Relaxed structures from a DFT study of C2H5 adsorbed on Ru(10-15)

They can include metastable forms and reference structures, such as a clean host or a free molecule. Learned potentials proposed many of the starting structures, and made any amorphous part.

A slab (C2H5Ru80), relaxed in rev-vdW-DF2 with the first 40 atoms held:
87
Lattice="12.5651 0 0 -1.1695 10.7792 0 0 0 25" pbc="T T F"
Ru 6.883 0.747 6
Ru 6.591 3.442 6
Ru 6.299 6.136 6
Ru 6.006 8.831 6
Ru 0.308 0.034 6.134
Ru 0.016 2.728 6.134
Ru -0.276 5.423 6.134
Ru -0.569 8.118 6.134
Ru 4.544 1.856 6.803
Ru 4.252 4.551 6.803
Ru 3.96 7.246 6.803
Ru 3.667 9.941 6.803
Ru 10.535 1.143 6.937
Ru 10.242 3.838 6.937
Ru 9.95 6.533 6.937
Ru 9.657 9.227 6.937
Ru 2.498 0.271 7.607
Ru 2.205 2.966 7.607
Ru 1.913 5.661 7.607
Ru 1.621 8.355 7.607
Ru 8.196 2.252 7.741
Ru 7.903 4.947 7.741
Ru 7.611 7.642 7.741
Ru 7.318 10.337 7.741
Ru 0.159 1.381 8.411
Ru -0.134 4.075 8.411
Ru -0.426 6.77 8.411
Ru -0.718 9.465 8.411
Ru 6.149 0.667 8.544
Ru 5.857 3.362 8.544
Ru 5.564 6.057 8.544
Ru 5.272 8.752 8.544
Ru 10.385 2.49 9.214
Ru 10.092 5.185 9.214
Ru 9.8 7.88 9.214
Ru 9.508 10.574 9.214
Ru 3.81 1.777 9.348
Ru 3.518 4.471 9.348
Ru 3.225 7.166 9.348
Ru 2.933 9.861 9.348
Ru 8.345 0.907 10.012
Ru 8.054 3.602 10.01
Ru 7.764 6.295 10.009
Ru 7.47 8.989 10.011
Ru 1.765 0.19 10.109
Ru 1.474 2.887 10.109
Ru 1.184 5.58 10.112
Ru 0.889 8.274 10.11
Ru 5.996 2.015 10.794
Ru 5.71 4.705 10.791
Ru 5.416 7.406 10.792
Ru 5.13 10.095 10.792
Ru 11.966 1.299 10.933
Ru 11.677 3.995 10.935
Ru 11.383 6.688 10.936
Ru 11.093 9.382 10.933
Ru 3.929 0.432 11.617
Ru 3.05 8.511 11.648
Ru 9.622 2.409 11.745
Ru 3.635 3.115 11.655
Ru 9.339 5.104 11.739
Ru 3.342 5.819 11.656
Ru 9.044 7.797 11.742
Ru 8.747 10.492 11.742
Ru 1.577 1.531 12.316
Ru 1.285 4.23 12.323
Ru 0.995 6.922 12.324
Ru 0.704 9.618 12.317
Ru 7.584 0.817 12.455
Ru 7.247 3.504 12.476
Ru 6.962 6.206 12.467
Ru 6.671 8.906 12.472
Ru 11.888 2.651 13.078
Ru 11.6 5.348 13.081
Ru 11.307 8.046 13.079
Ru 11.013 10.737 13.079
Ru 5.028 4.634 13.223
Ru 4.739 7.333 13.225
Ru 5.313 1.969 13.288
Ru 4.423 10.002 13.259
C 5.374 0.645 15.006
H 4.729 10.417 15.187
H 2.168 10.679 15.272
H 6.105 1.334 15.479
H 3.508 1.638 15.557
C 4.008 0.665 15.69
H 4.108 0.488 16.776

A slab (C2H5Ru80), relaxed in rev-vdW-DF2 with the first 40 atoms held:
87
Lattice="12.5651 0 0 -1.1695 10.7792 0 0 0 25" pbc="T T F"
Ru 6.883 0.747 6
Ru 6.591 3.442 6
Ru 6.299 6.136 6
Ru 6.006 8.831 6
Ru 0.308 0.034 6.134
Ru 0.016 2.728 6.134
Ru -0.276 5.423 6.134
Ru -0.569 8.118 6.134
Ru 4.544 1.856 6.803
Ru 4.252 4.551 6.803
Ru 3.96 7.246 6.803
Ru 3.667 9.941 6.803
Ru 10.535 1.143 6.937
Ru 10.242 3.838 6.937
Ru 9.95 6.533 6.937
Ru 9.657 9.227 6.937
Ru 2.498 0.271 7.607
Ru 2.205 2.966 7.607
Ru 1.913 5.661 7.607
Ru 1.621 8.355 7.607
Ru 8.196 2.252 7.741
Ru 7.903 4.947 7.741
Ru 7.611 7.642 7.741
Ru 7.318 10.337 7.741
Ru 0.159 1.381 8.411
Ru -0.134 4.075 8.411
Ru -0.426 6.77 8.411
Ru -0.718 9.465 8.411
Ru 6.149 0.667 8.544
Ru 5.857 3.362 8.544
Ru 5.564 6.057 8.544
Ru 5.272 8.752 8.544
Ru 10.385 2.49 9.214
Ru 10.092 5.185 9.214
Ru 9.8 7.88 9.214
Ru 9.508 10.574 9.214
Ru 3.81 1.777 9.348
Ru 3.518 4.471 9.348
Ru 3.225 7.166 9.348
Ru 2.933 9.861 9.348
Ru 8.346 0.908 10.009
Ru 8.057 3.6 10.01
Ru 7.762 6.292 10.008
Ru 7.471 8.991 10.009
Ru 1.76 0.195 10.114
Ru 1.476 2.883 10.12
Ru 1.181 5.585 10.115
Ru 0.889 8.278 10.117
Ru 6.004 2.015 10.794
Ru 5.71 4.712 10.796
Ru 5.417 7.404 10.794
Ru 5.123 10.1 10.795
Ru 11.971 1.295 10.946
Ru 11.672 3.991 10.941
Ru 11.385 6.689 10.94
Ru 11.101 9.378 10.942
Ru 3.923 0.423 11.649
Ru 3.635 3.124 11.641
Ru 3.342 5.815 11.644
Ru 3.047 8.51 11.647
Ru 9.629 2.4 11.742
Ru 9.333 5.106 11.741
Ru 9.036 7.792 11.721
Ru 8.746 10.488 11.721
Ru 1.592 1.554 12.325
Ru 1.283 4.228 12.323
Ru 0.984 6.928 12.329
Ru 0.727 9.615 12.31
Ru 7.551 0.819 12.471
Ru 7.255 3.515 12.472
Ru 6.965 6.21 12.471
Ru 6.668 8.905 12.47
Ru 11.897 2.681 13.081
Ru 11.598 5.345 13.079
Ru 11.3 8.042 13.11
Ru 5.318 1.94 13.228
Ru 5.028 4.636 13.231
Ru 4.735 7.331 13.229
Ru 4.446 10.026 13.231
Ru 11.017 10.698 13.169
H 0.195 0.636 14.825
C 10.517 9.402 14.829
H 9.436 9.357 15.001
H 10.961 8.39 15.102
C 11.238 10.522 15.528
H -0.373 10.224 15.981
H 11.774 0.284 16.244

A slab (C2H5Ru80), relaxed in rev-vdW-DF2 with the first 40 atoms held:
87
Lattice="12.5651 0 0 -1.1695 10.7792 0 0 0 25" pbc="T T F"
Ru 6.883 0.747 6
Ru 6.591 3.442 6
Ru 6.299 6.136 6
Ru 6.006 8.831 6
Ru 0.308 0.034 6.134
Ru 0.016 2.728 6.134
Ru -0.276 5.423 6.134
Ru -0.569 8.118 6.134
Ru 4.544 1.856 6.803
Ru 4.252 4.551 6.803
Ru 3.96 7.246 6.803
Ru 3.667 9.941 6.803
Ru 10.535 1.143 6.937
Ru 10.242 3.838 6.937
Ru 9.95 6.533 6.937
Ru 9.657 9.227 6.937
Ru 2.498 0.271 7.607
Ru 2.205 2.966 7.607
Ru 1.913 5.661 7.607
Ru 1.621 8.355 7.607
Ru 8.196 2.252 7.741
Ru 7.903 4.947 7.741
Ru 7.611 7.642 7.741
Ru 7.318 10.337 7.741
Ru 0.159 1.381 8.411
Ru -0.134 4.075 8.411
Ru -0.426 6.77 8.411
Ru -0.718 9.465 8.411
Ru 6.149 0.667 8.544
Ru 5.857 3.362 8.544
Ru 5.564 6.057 8.544
Ru 5.272 8.752 8.544
Ru 10.385 2.49 9.214
Ru 10.092 5.185 9.214
Ru 9.8 7.88 9.214
Ru 9.508 10.574 9.214
Ru 3.81 1.777 9.348
Ru 3.518 4.471 9.348
Ru 3.225 7.166 9.348
Ru 2.933 9.861 9.348
Ru 8.341 0.905 10.015
Ru 8.051 3.601 10.015
Ru 7.764 6.298 10.008
Ru 7.471 8.99 10.01
Ru 1.761 0.191 10.108
Ru 1.474 2.888 10.112
Ru 1.183 5.58 10.112
Ru 0.89 8.273 10.111
Ru 5.998 2.017 10.799
Ru 5.708 4.704 10.787
Ru 5.418 7.407 10.79
Ru 5.125 10.1 10.794
Ru 11.969 1.298 10.932
Ru 11.676 3.995 10.933
Ru 11.385 6.69 10.934
Ru 11.092 9.382 10.933
Ru 3.916 0.426 11.612
Ru 3.049 8.519 11.643
Ru 9.621 2.405 11.746
Ru 3.637 3.113 11.651
Ru 9.336 5.103 11.742
Ru 3.341 5.811 11.659
Ru 9.047 7.799 11.741
Ru 8.748 10.493 11.744
Ru 1.579 1.533 12.318
Ru 1.283 4.227 12.325
Ru 0.996 6.922 12.324
Ru 0.702 9.618 12.318
Ru 7.576 0.82 12.462
Ru 7.275 3.531 12.467
Ru 6.96 6.207 12.466
Ru 6.674 8.912 12.47
Ru 11.884 2.651 13.078
Ru 11.596 5.349 13.078
Ru 11.306 8.045 13.079
Ru 11.011 10.738 13.078
Ru 5.023 4.654 13.215
Ru 4.736 7.332 13.218
Ru 5.293 1.949 13.326
Ru 4.429 9.98 13.252
C 5.001 0.552 14.968
H 5.951 2.614 14.975
H 3.927 0.505 15.184
H 4.291 10.319 15.235
C 5.742 1.667 15.655
H 6.752 1.389 15.978
H 5.169 2.128 16.472

A slab (C2H5Ru80), relaxed in rev-vdW-DF2 with the first 40 atoms held:
87
Lattice="12.5651 0 0 -1.1695 10.7792 0 0 0 25" pbc="T T F"
Ru 6.883 0.747 6
Ru 6.591 3.442 6
Ru 6.299 6.136 6
Ru 6.006 8.831 6
Ru 0.308 0.034 6.134
Ru 0.016 2.728 6.134
Ru -0.276 5.423 6.134
Ru -0.569 8.118 6.134
Ru 4.544 1.856 6.803
Ru 4.252 4.551 6.803
Ru 3.96 7.246 6.803
Ru 3.667 9.941 6.803
Ru 10.535 1.143 6.937
Ru 10.242 3.838 6.937
Ru 9.95 6.533 6.937
Ru 9.657 9.227 6.937
Ru 2.498 0.271 7.607
Ru 2.205 2.966 7.607
Ru 1.913 5.661 7.607
Ru 1.621 8.355 7.607
Ru 8.196 2.252 7.741
Ru 7.903 4.947 7.741
Ru 7.611 7.642 7.741
Ru 7.318 10.337 7.741
Ru 0.159 1.381 8.411
Ru -0.134 4.075 8.411
Ru -0.426 6.77 8.411
Ru -0.718 9.465 8.411
Ru 6.149 0.667 8.544
Ru 5.857 3.362 8.544
Ru 5.564 6.057 8.544
Ru 5.272 8.752 8.544
Ru 10.385 2.49 9.214
Ru 10.092 5.185 9.214
Ru 9.8 7.88 9.214
Ru 9.508 10.574 9.214
Ru 3.81 1.777 9.348
Ru 3.518 4.471 9.348
Ru 3.225 7.166 9.348
Ru 2.933 9.861 9.348
Ru 8.346 0.908 10.009
Ru 8.055 3.602 10.008
Ru 7.764 6.296 10.007
Ru 7.473 8.989 10.012
Ru 1.763 0.193 10.113
Ru 1.474 2.881 10.12
Ru 1.183 5.582 10.116
Ru 0.89 8.273 10.117
Ru 6.003 2.015 10.794
Ru 5.71 4.71 10.794
Ru 5.421 7.404 10.794
Ru 5.125 10.1 10.796
Ru 11.963 1.309 10.924
Ru 11.671 3.998 10.941
Ru 11.388 6.685 10.934
Ru 11.098 9.399 10.947
Ru 3.628 3.117 11.646
Ru 3.341 5.814 11.647
Ru 3.055 8.505 11.64
Ru 3.926 0.427 11.652
Ru 9.628 2.412 11.729
Ru 9.334 5.108 11.741
Ru 9.043 7.794 11.732
Ru 8.747 10.497 11.719
Ru 1.565 1.524 12.331
Ru 1.28 4.218 12.325
Ru 0.99 6.928 12.324
Ru 0.745 9.619 12.311
Ru 7.549 0.82 12.471
Ru 7.254 3.514 12.471
Ru 6.968 6.211 12.47
Ru 6.674 8.905 12.472
Ru 11.892 2.663 13.08
Ru 11.595 5.354 13.081
Ru 11.321 8.045 13.106
Ru 5.32 1.943 13.23
Ru 5.025 4.634 13.228
Ru 4.74 7.33 13.229
Ru 4.446 10.024 13.229
Ru 11.005 10.682 13.173
H 10.944 0.414 14.536
C 11.258 9.518 14.957
H 11.033 8.409 15.094
C 10.085 10.378 15.343
H -0.371 9.733 15.48
H 9.143 9.825 15.452
H 11.452 0.24 16.213

A slab (C2H5Ru80), relaxed in rev-vdW-DF2 with the first 40 atoms held:
87
Lattice="12.5651 0 0 -1.1695 10.7792 0 0 0 25" pbc="T T F"
Ru 6.883 0.747 6
Ru 6.591 3.442 6
Ru 6.299 6.136 6
Ru 6.006 8.831 6
Ru 0.308 0.034 6.134
Ru 0.016 2.728 6.134
Ru -0.276 5.423 6.134
Ru -0.569 8.118 6.134
Ru 4.544 1.856 6.803
Ru 4.252 4.551 6.803
Ru 3.96 7.246 6.803
Ru 3.667 9.941 6.803
Ru 10.535 1.143 6.937
Ru 10.242 3.838 6.937
Ru 9.95 6.533 6.937
Ru 9.657 9.227 6.937
Ru 2.498 0.271 7.607
Ru 2.205 2.966 7.607
Ru 1.913 5.661 7.607
Ru 1.621 8.355 7.607
Ru 8.196 2.252 7.741
Ru 7.903 4.947 7.741
Ru 7.611 7.642 7.741
Ru 7.318 10.337 7.741
Ru 0.159 1.381 8.411
Ru -0.134 4.075 8.411
Ru -0.426 6.77 8.411
Ru -0.718 9.465 8.411
Ru 6.149 0.667 8.544
Ru 5.857 3.362 8.544
Ru 5.564 6.057 8.544
Ru 5.272 8.752 8.544
Ru 10.385 2.49 9.214
Ru 10.092 5.185 9.214
Ru 9.8 7.88 9.214
Ru 9.508 10.574 9.214
Ru 3.81 1.777 9.348
Ru 3.518 4.471 9.348
Ru 3.225 7.166 9.348
Ru 2.933 9.861 9.348
Ru 8.35 0.905 10.009
Ru 8.055 3.599 10.013
Ru 7.763 6.295 10.012
Ru 7.47 8.991 10.009
Ru 1.769 0.191 10.113
Ru 1.474 2.885 10.111
Ru 1.182 5.58 10.112
Ru 0.886 8.275 10.108
Ru 6 2.017 10.793
Ru 5.716 4.702 10.788
Ru 5.41 7.407 10.793
Ru 5.123 10.094 10.792
Ru 11.967 1.298 10.935
Ru 11.679 3.992 10.934
Ru 11.381 6.688 10.935
Ru 11.091 9.385 10.935
Ru 3.634 3.119 11.644
Ru 3.346 5.827 11.626
Ru 3.043 8.512 11.641
Ru 3.927 0.431 11.654
Ru 9.627 2.408 11.744
Ru 9.334 5.101 11.744
Ru 9.04 7.799 11.744
Ru 8.751 10.491 11.741
Ru 1.579 1.532 12.324
Ru 1.292 4.23 12.319
Ru 0.995 6.921 12.317
Ru 0.699 9.62 12.323
Ru 7.546 0.815 12.469
Ru 7.255 3.512 12.472
Ru 7.004 6.204 12.45
Ru 6.658 8.9 12.474
Ru 11.892 2.656 13.079
Ru 11.597 5.348 13.081
Ru 11.304 8.042 13.079
Ru 11.012 10.739 13.08
Ru 5.326 1.937 13.229
Ru 4.999 4.631 13.248
Ru 4.446 10.024 13.227
Ru 4.736 7.325 13.28
C 5.088 6.133 15.036
H 5.007 4.984 15.157
H 7.247 6.184 15.361
H 4.142 6.473 15.511
C 6.322 6.55 15.836
H 6.396 7.645 15.907
H 6.287 6.143 16.862
